Relaxed structures from a DFT study of C2H6 adsorbed on Si/Ti-terminated Ti5Si3(0001)

They can include metastable forms and reference structures, such as a clean host or a free molecule. Learned potentials proposed many of the starting structures, and made any amorphous part.

A slab (C2H6Si36Ti54, net moment 1.6 μB), relaxed in rev-vdW-DF2 with the first 48 atoms held:
98
Lattice="12.894 0 0 -6.447 11.1665 0 0 0 25" pbc="T T F"
Si 6.447 0.807 6
Si 2.525 1.458 6
Si 10.369 1.458 6
Ti 0 1.858 6
Ti 4.838 2.793 6
Ti 8.056 2.793 6
Si 0 4.529 6
Si 3.922 5.18 6
Si 8.972 5.18 6
Ti 6.447 5.58 6
Ti -1.609 6.515 6
Ti 1.609 6.515 6
Si 6.447 8.251 6
Si -2.525 8.902 6
Si 2.525 8.902 6
Ti 0 9.303 6
Ti -4.838 10.237 6
Ti 4.838 10.237 6
Ti 4.298 0 7.276
Ti 8.596 0 7.276
Ti -2.149 3.722 7.276
Ti 2.149 3.722 7.276
Ti -4.298 7.444 7.276
Ti 4.298 7.444 7.276
Ti 1.609 0.929 8.552
Ti 11.285 0.929 8.552
Ti 6.447 1.864 8.552
Si 3.922 2.264 8.552
Si 8.972 2.264 8.552
Si 0 2.915 8.552
Ti 4.838 4.651 8.552
Ti 8.056 4.651 8.552
Ti 0 5.586 8.552
Si -2.525 5.987 8.552
Si 2.525 5.987 8.552
Si 6.447 6.637 8.552
Ti -1.609 8.373 8.552
Ti 1.609 8.373 8.552
Ti 6.447 9.308 8.552
Si -3.922 9.709 8.552
Si 3.922 9.709 8.552
Si 0 10.36 8.552
Ti 4.298 0 9.829
Ti 8.596 0 9.829
Ti -2.149 3.722 9.829
Ti 2.149 3.722 9.829
Ti -4.298 7.444 9.829
Ti 4.298 7.444 9.829
Si 6.447 0.772 11.088
Si 2.555 1.475 11.087
Si 10.338 1.475 11.089
Ti -0.001 1.832 11.069
Ti 4.865 2.806 11.081
Ti 8.028 2.806 11.08
Si 0 4.496 11.094
Si 3.892 5.193 11.087
Si 9.001 5.192 11.086
Ti 6.447 5.539 11.072
Ti -1.584 6.532 11.086
Ti 1.583 6.532 11.084
Si 6.447 8.214 11.142
Si -2.562 8.922 11.101
Si 2.56 8.922 11.099
Ti -0.001 9.269 11.082
Ti -4.87 10.257 11.07
Ti 4.871 10.257 11.074
Ti 4.306 0.009 12.536
Ti 8.588 0.004 12.536
Ti 2.153 3.719 12.538
Ti 10.741 3.722 12.538
Ti 4.292 7.424 12.534
Ti 8.602 7.421 12.537
Ti 1.6 0.917 13.445
Ti 11.294 0.917 13.451
Ti 6.447 1.845 13.467
Ti 8.083 4.647 13.466
Ti 4.811 4.65 13.467
Ti 0 5.564 13.472
Ti -1.617 8.373 13.47
Ti 1.618 8.374 13.469
Si 6.449 6.566 13.64
Ti 6.442 9.251 13.611
Si -3.939 9.716 13.621
Si 3.94 9.719 13.632
Si 3.952 2.278 13.678
Si 8.944 2.275 13.674
Si 0 2.876 13.66
Si -2.485 6 13.69
Si 2.485 6 13.685
Si -0.001 10.316 13.679
H 5.788 8.412 15.687
H 6.876 9.901 15.729
C 6.408 9.08 16.326
H 8.17 7.805 16.361
H 5.695 9.582 16.995
C 7.48 8.29 17.066
H 7.026 7.505 17.688
H -4.825 8.945 17.723

A slab (C2H6Si36Ti54, net moment 1.8 μB), relaxed in rev-vdW-DF2 with the first 48 atoms held:
98
Lattice="12.894 0 0 -6.447 11.1665 0 0 0 25" pbc="T T F"
Si 6.447 0.807 6
Si 2.525 1.458 6
Si 10.369 1.458 6
Ti 0 1.858 6
Ti 4.838 2.793 6
Ti 8.056 2.793 6
Si 0 4.529 6
Si 3.922 5.18 6
Si 8.972 5.18 6
Ti 6.447 5.58 6
Ti -1.609 6.515 6
Ti 1.609 6.515 6
Si 6.447 8.251 6
Si -2.525 8.902 6
Si 2.525 8.902 6
Ti 0 9.303 6
Ti -4.838 10.237 6
Ti 4.838 10.237 6
Ti 4.298 0 7.276
Ti 8.596 0 7.276
Ti -2.149 3.722 7.276
Ti 2.149 3.722 7.276
Ti -4.298 7.444 7.276
Ti 4.298 7.444 7.276
Ti 1.609 0.929 8.552
Ti 11.285 0.929 8.552
Ti 6.447 1.864 8.552
Si 3.922 2.264 8.552
Si 8.972 2.264 8.552
Si 0 2.915 8.552
Ti 4.838 4.651 8.552
Ti 8.056 4.651 8.552
Ti 0 5.586 8.552
Si -2.525 5.987 8.552
Si 2.525 5.987 8.552
Si 6.447 6.637 8.552
Ti -1.609 8.373 8.552
Ti 1.609 8.373 8.552
Ti 6.447 9.308 8.552
Si -3.922 9.709 8.552
Si 3.922 9.709 8.552
Si 0 10.36 8.552
Ti 4.298 0 9.829
Ti 8.596 0 9.829
Ti -2.149 3.722 9.829
Ti 2.149 3.722 9.829
Ti -4.298 7.444 9.829
Ti 4.298 7.444 9.829
Si 6.447 0.773 11.089
Si 2.559 1.478 11.099
Si 10.34 1.474 11.094
Ti 0.001 1.828 11.085
Ti 4.871 2.812 11.074
Ti 8.033 2.806 11.069
Si -0.004 4.498 11.086
Si 3.889 5.199 11.142
Si 9.002 5.197 11.087
Ti 6.448 5.543 11.071
Ti -1.584 6.533 11.081
Ti 1.572 6.537 11.071
Si 6.446 8.21 11.1
Si -2.555 8.92 11.088
Si 2.55 8.921 11.087
Ti -0.003 9.273 11.081
Ti -4.868 10.254 11.081
Ti 4.864 10.252 11.086
Ti -2.147 3.727 12.538
Ti 2.126 3.726 12.534
Ti -4.289 7.446 12.536
Ti 4.283 7.462 12.537
Ti -2.147 11.158 12.536
Ti 2.145 11.162 12.538
Ti 8.043 4.649 13.446
Ti 1.615 0.936 13.469
Ti 11.264 0.941 13.473
Ti 6.441 1.878 13.451
Ti -0.014 5.563 13.466
Ti -1.625 8.383 13.467
Ti 1.62 8.399 13.466
Ti 6.444 9.301 13.47
Si 3.939 2.274 13.632
Ti 4.785 4.675 13.611
Si 2.465 6.024 13.638
Si 6.444 6.618 13.625
Si 8.938 2.284 13.659
Si -0.009 2.872 13.689
Si -2.499 6.006 13.677
Si -3.959 9.729 13.677
Si 3.954 9.737 13.69
Si -0.005 10.329 13.677
H 3.731 4.53 15.684
H 5.566 4.711 15.729
C 4.62 4.723 16.325
H 4.416 6.888 16.367
H 4.69 3.851 16.991
C 4.483 6.045 17.069
H 3.576 6.05 17.691
H 5.346 6.218 17.727

A slab (C2H6Si36Ti54, net moment 1.6 μB), relaxed in rev-vdW-DF2 with the first 48 atoms held:
98
Lattice="12.894 0 0 -6.447 11.1665 0 0 0 25" pbc="T T F"
Si 6.447 0.807 6
Si 2.525 1.458 6
Si 10.369 1.458 6
Ti 0 1.858 6
Ti 4.838 2.793 6
Ti 8.056 2.793 6
Si 0 4.529 6
Si 3.922 5.18 6
Si 8.972 5.18 6
Ti 6.447 5.58 6
Ti -1.609 6.515 6
Ti 1.609 6.515 6
Si 6.447 8.251 6
Si -2.525 8.902 6
Si 2.525 8.902 6
Ti 0 9.303 6
Ti -4.838 10.237 6
Ti 4.838 10.237 6
Ti 4.298 0 7.276
Ti 8.596 0 7.276
Ti -2.149 3.722 7.276
Ti 2.149 3.722 7.276
Ti -4.298 7.444 7.276
Ti 4.298 7.444 7.276
Ti 1.609 0.929 8.552
Ti 11.285 0.929 8.552
Ti 6.447 1.864 8.552
Si 3.922 2.264 8.552
Si 8.972 2.264 8.552
Si 0 2.915 8.552
Ti 4.838 4.651 8.552
Ti 8.056 4.651 8.552
Ti 0 5.586 8.552
Si -2.525 5.987 8.552
Si 2.525 5.987 8.552
Si 6.447 6.637 8.552
Ti -1.609 8.373 8.552
Ti 1.609 8.373 8.552
Ti 6.447 9.308 8.552
Si -3.922 9.709 8.552
Si 3.922 9.709 8.552
Si 0 10.36 8.552
Ti 4.298 0 9.829
Ti 8.596 0 9.829
Ti -2.149 3.722 9.829
Ti 2.149 3.722 9.829
Ti -4.298 7.444 9.829
Ti 4.298 7.444 9.829
Si 6.447 0.773 11.087
Si 2.555 1.476 11.088
Si 10.338 1.476 11.088
Ti 0 1.833 11.07
Ti 4.865 2.807 11.081
Ti 8.028 2.807 11.081
Si 0 4.497 11.093
Si 3.893 5.193 11.087
Si 9.001 5.193 11.088
Ti 6.447 5.541 11.078
Ti -1.584 6.532 11.084
Ti 1.584 6.533 11.083
Si 6.447 8.216 11.138
Si -2.562 8.922 11.102
Si 2.562 8.923 11.102
Ti 0 9.27 11.083
Ti -4.87 10.259 11.07
Ti 4.872 10.259 11.07
Ti 4.307 0.009 12.536
Ti 8.584 0.009 12.535
Ti 2.152 3.72 12.538
Ti 10.742 3.72 12.538
Ti 4.297 7.421 12.534
Ti 8.597 7.422 12.539
Ti 1.6 0.919 13.447
Ti 11.297 0.916 13.448
Ti 6.448 1.847 13.467
Ti 8.084 4.648 13.469
Ti 4.812 4.651 13.468
Ti 0.001 5.566 13.47
Ti -1.618 8.374 13.471
Ti 1.619 8.374 13.47
Ti 6.443 9.246 13.606
Si -3.94 9.717 13.62
Si 3.937 9.72 13.616
Si 3.952 2.278 13.677
Si 8.945 2.276 13.677
Si 0 2.877 13.663
Si -2.485 6 13.685
Si 2.486 6 13.684
Si 6.449 6.567 13.659
Si 0 10.315 13.681
H 5.582 8.548 15.74
H 7.066 9.646 15.717
C 6.312 9.117 16.352
H 5.016 10.841 16.645
H 6.892 8.373 16.917
C 5.597 10.124 17.245
H 4.899 9.619 17.927
H 6.313 10.696 17.853

A slab (C2H6Si36Ti54, net moment 1.7 μB), relaxed in rev-vdW-DF2 with the first 48 atoms held:
98
Lattice="12.894 0 0 -6.447 11.1665 0 0 0 25" pbc="T T F"
Si 6.447 0.807 6
Si 2.525 1.458 6
Si 10.369 1.458 6
Ti 0 1.858 6
Ti 4.838 2.793 6
Ti 8.056 2.793 6
Si 0 4.529 6
Si 3.922 5.18 6
Si 8.972 5.18 6
Ti 6.447 5.58 6
Ti -1.609 6.515 6
Ti 1.609 6.515 6
Si 6.447 8.251 6
Si -2.525 8.902 6
Si 2.525 8.902 6
Ti 0 9.303 6
Ti -4.838 10.237 6
Ti 4.838 10.237 6
Ti 4.298 0 7.276
Ti 8.596 0 7.276
Ti -2.149 3.722 7.276
Ti 2.149 3.722 7.276
Ti -4.298 7.444 7.276
Ti 4.298 7.444 7.276
Ti 1.609 0.929 8.552
Ti 11.285 0.929 8.552
Ti 6.447 1.864 8.552
Si 3.922 2.264 8.552
Si 8.972 2.264 8.552
Si 0 2.915 8.552
Ti 4.838 4.651 8.552
Ti 8.056 4.651 8.552
Ti 0 5.586 8.552
Si -2.525 5.987 8.552
Si 2.525 5.987 8.552
Si 6.447 6.637 8.552
Ti -1.609 8.373 8.552
Ti 1.609 8.373 8.552
Ti 6.447 9.308 8.552
Si -3.922 9.709 8.552
Si 3.922 9.709 8.552
Si 0 10.36 8.552
Ti 4.298 0 9.829
Ti 8.596 0 9.829
Ti -2.149 3.722 9.829
Ti 2.149 3.722 9.829
Ti -4.298 7.444 9.829
Ti 4.298 7.444 9.829
Si 6.446 0.766 11.1
Si 2.55 1.477 11.087
Si 10.339 1.475 11.088
Ti -0.003 1.828 11.081
Ti 4.864 2.807 11.086
Ti 8.026 2.809 11.081
Si 0 4.495 11.089
Si 3.893 5.197 11.094
Si 9.007 5.2 11.099
Ti 6.448 5.55 11.086
Ti -1.576 6.535 11.074
Ti 1.586 6.528 11.068
Si 6.443 8.22 11.086
Si -2.558 8.921 11.142
Si 2.555 8.919 11.087
Ti 0.001 9.265 11.071
Ti -4.875 10.259 11.071
Ti 4.863 10.255 11.081
Ti 4.282 0.018 12.537
Ti 8.606 0.002 12.536
Ti 2.146 3.718 12.538
Ti 10.746 3.713 12.536
Ti 4.3 7.45 12.538
Ti 8.572 7.448 12.535
Ti 1.595 8.371 13.445
Ti 11.269 0.938 13.467
Ti 1.619 0.955 13.466
Ti 6.444 1.857 13.47
Ti 4.817 4.663 13.472
Ti 8.063 4.658 13.469
Ti -0.006 5.602 13.45
Ti 6.433 9.286 13.466
Si -2.508 5.997 13.631
Ti -1.661 8.397 13.61
Si -3.982 9.746 13.638
Si -0.003 10.341 13.624
Si 3.955 2.293 13.691
Si 8.935 2.285 13.677
Si -0.005 2.885 13.676
Si 2.491 6.006 13.658
Si 6.438 6.594 13.689
Si 3.948 9.728 13.677
H -2.715 8.253 15.686
H -0.881 8.437 15.729
C -1.826 8.448 16.326
H -2.031 10.614 16.366
H -1.754 7.577 16.993
C -1.965 9.771 17.069
H -2.873 9.777 17.689
H -1.102 9.945 17.728

A slab (C2H6Si36Ti54, net moment 1.9 μB), relaxed in rev-vdW-DF2 with the first 48 atoms held:
98
Lattice="12.894 0 0 -6.447 11.1665 0 0 0 25" pbc="T T F"
Si 6.447 0.807 6
Si 2.525 1.458 6
Si 10.369 1.458 6
Ti 0 1.858 6
Ti 4.838 2.793 6
Ti 8.056 2.793 6
Si 0 4.529 6
Si 3.922 5.18 6
Si 8.972 5.18 6
Ti 6.447 5.58 6
Ti -1.609 6.515 6
Ti 1.609 6.515 6
Si 6.447 8.251 6
Si -2.525 8.902 6
Si 2.525 8.902 6
Ti 0 9.303 6
Ti -4.838 10.237 6
Ti 4.838 10.237 6
Ti 4.298 0 7.276
Ti 8.596 0 7.276
Ti -2.149 3.722 7.276
Ti 2.149 3.722 7.276
Ti -4.298 7.444 7.276
Ti 4.298 7.444 7.276
Ti 1.609 0.929 8.552
Ti 11.285 0.929 8.552
Ti 6.447 1.864 8.552
Si 3.922 2.264 8.552
Si 8.972 2.264 8.552
Si 0 2.915 8.552
Ti 4.838 4.651 8.552
Ti 8.056 4.651 8.552
Ti 0 5.586 8.552
Si -2.525 5.987 8.552
Si 2.525 5.987 8.552
Si 6.447 6.637 8.552
Ti -1.609 8.373 8.552
Ti 1.609 8.373 8.552
Ti 6.447 9.308 8.552
Si -3.922 9.709 8.552
Si 3.922 9.709 8.552
Si 0 10.36 8.552
Ti 4.298 0 9.829
Ti 8.596 0 9.829
Ti -2.149 3.722 9.829
Ti 2.149 3.722 9.829
Ti -4.298 7.444 9.829
Ti 4.298 7.444 9.829
Si 6.446 0.772 11.088
Si 2.552 1.473 11.093
Si 10.332 1.479 11.101
Ti -0.002 1.828 11.084
Ti 4.858 2.805 11.069
Ti 8.02 2.811 11.071
Si 0.004 4.498 11.087
Si 3.891 5.197 11.088
Si 9.002 5.197 11.142
Ti 6.444 5.541 11.072
Ti -1.576 6.535 11.078
Ti 1.583 6.533 11.08
Si 6.447 8.209 11.101
Si -2.551 8.921 11.087
Si 2.554 8.919 11.087
Ti 0.002 9.271 11.081
Ti -4.865 10.251 11.083
Ti 4.866 10.254 11.083
Ti -2.126 3.733 12.535
Ti 2.147 3.725 12.538
Ti -4.279 7.457 12.535
Ti 4.286 7.45 12.535
Ti -2.145 11.165 12.538
Ti 2.146 11.152 12.535
Ti 6.45 1.881 13.447
Ti 4.854 4.645 13.447
Ti 1.626 0.938 13.469
Ti 11.277 0.938 13.471
Ti 0.017 5.564 13.467
Ti -1.621 8.399 13.468
Ti 1.625 8.382 13.467
Ti 6.452 9.297 13.47
Si 8.953 2.274 13.615
Ti 8.124 4.69 13.614
Si 6.446 6.615 13.618
Si 3.955 2.283 13.663
Si 0.008 2.873 13.687
Si -2.462 6.023 13.661
Si 2.501 6.004 13.674
Si -3.954 9.736 13.684
Si 3.961 9.732 13.681
Si 0.003 10.329 13.678
H 8.821 4.029 15.725
H 7.914 5.635 15.725
C 8.321 4.806 16.347
H 6.435 3.739 16.55
H 9.125 5.259 16.944
C 7.215 4.181 17.19
H 7.611 3.382 17.833
H 6.735 4.933 17.832
